Relaxed structures: P63/mmc NbSe2(0001) on P-3m1 CaZn2As2(0001)

4 cells of NbSe2(0001) on 3 of CaZn2As2(0001), with [2-1-10] along [1-100]; the film is strained by +3.3% and +3.3% in the plane and −2.3% along its normal. The learned potential PET-MAD placed the film on the substrate, for up to three pairs of terminations. DFT then relaxed up to 6 Å on each side of the interface, with the rest of the substrate held and the rest of the film rigid, and the same atoms of each slab alone.

The interface (24 As, 12 Ca, 8 Nb, 16 Se and 24 Zn atoms), relaxed in r2SCAN+rVV10:
84
Lattice="0 7.1596 0 -6.2004 -3.5798 0 0 0 51.2" pbc="T T F"
Zn -4.133 -2.385 6.838
Zn -2.067 1.195 6.838
Zn 0 4.774 6.838
As -2.07 -1.192 7.211
As -4.136 2.387 7.211
As -0.003 2.387 7.211
Ca -6.198 -3.575 9.151
Ca -4.131 0.005 9.151
Ca -2.064 3.585 9.151
As -4.134 -2.386 10.952
As -2.067 1.194 10.952
As 0 4.773 10.952
Zn -2.067 -1.193 11.719
Zn -4.134 2.386 11.719
Zn 0 2.386 11.719
Zn -4.134 -2.386 13.534
Zn -2.067 1.193 13.534
Zn 0 4.773 13.534
As -2.067 -1.193 14.306
As -4.134 2.386 14.306
As 0 2.386 14.306
Ca -4.134 0 16.108
Ca 0 0 16.108
Ca -2.067 3.58 16.108
As -4.134 -2.386 17.91
As -2.067 1.193 17.91
As 0 4.773 17.91
Zn -2.067 -1.193 18.682
Zn -4.134 2.386 18.682
Zn 0 2.386 18.682
Zn -4.134 -2.386 20.496
Zn -2.067 1.193 20.496
Zn 0 4.773 20.496
As -2.067 -1.193 21.269
As -4.134 2.386 21.269
As 0 2.386 21.269
Ca -4.134 0 23.07
Ca 0 0 23.07
Ca -2.067 3.58 23.07
As -4.134 -2.386 24.873
As -2.067 1.193 24.873
As 0 4.773 24.873
Zn -2.067 -1.193 25.645
Zn -4.134 2.386 25.645
Zn 0 2.386 25.645
Zn -4.134 -2.386 27.459
Zn -2.067 1.193 27.459
Zn 0 4.773 27.459
As -2.07 -1.191 28.206
As -4.137 2.388 28.206
As -0.005 2.388 28.205
Ca -4.155 0.003 30.054
Ca -2.058 3.59 30.052
Ca -0.001 7.145 30.054
As -2.071 1.194 31.745
As -4.139 -2.386 31.77
As -0.007 4.764 32.025
Zn -2.153 -1.14 32.508
Zn -4.069 2.428 32.499
Zn -0.016 2.284 32.553
Se -3.037 -0.572 35.008
Se -0.008 1.299 35.048
Se -3.115 2.995 34.998
Se -6.194 1.243 35.168
Nb -5.083 -0.564 36.681
Nb -2.112 1.24 36.677
Nb -5.099 3.047 36.678
Nb -2.124 4.798 36.685
Se -3.06 -0.554 38.31
Se -6.195 1.239 38.285
Se -0.001 1.253 38.256
Se -3.091 3.012 38.316
Se -4.128 -2.356 41.274
Se -1.028 -0.566 41.274
Se -4.128 1.224 41.274
Se -1.028 3.014 41.274
Nb -5.16 -0.566 42.875
Nb -2.06 1.224 42.875
Nb -5.16 3.014 42.875
Nb -2.06 4.804 42.875
Se -4.129 -2.358 44.501
Se -1.029 -0.568 44.501
Se -4.129 1.222 44.501
Se -1.029 3.012 44.501

The strained slab of P63/mmc NbSe2(0001) alone (8 Nb and 16 Se atoms), relaxed in r2SCAN+rVV10:
24
Lattice="0 7.1596 0 -6.2004 -3.5798 0 0 0 22.4" pbc="T T F"
Se -6.197 -2.358 6.449
Se -3.096 -0.568 6.449
Se -6.197 1.222 6.449
Se -3.096 3.012 6.449
Nb -5.165 -0.572 8.089
Nb -2.065 1.218 8.089
Nb -5.165 3.008 8.089
Nb -2.065 4.797 8.089
Se -6.196 -2.358 9.707
Se -3.096 -0.568 9.707
Se -6.196 1.222 9.707
Se -3.096 3.012 9.707
Se -4.127 -2.348 12.646
Se -1.027 -0.558 12.646
Se -4.127 1.232 12.646
Se -1.027 3.021 12.646
Nb -5.159 -0.559 14.248
Nb -2.059 1.231 14.248
Nb -5.159 3.021 14.248
Nb -2.059 4.811 14.248
Se -4.128 -2.351 15.874
Se -1.028 -0.561 15.874
Se -4.128 1.229 15.874
Se -1.028 3.019 15.874
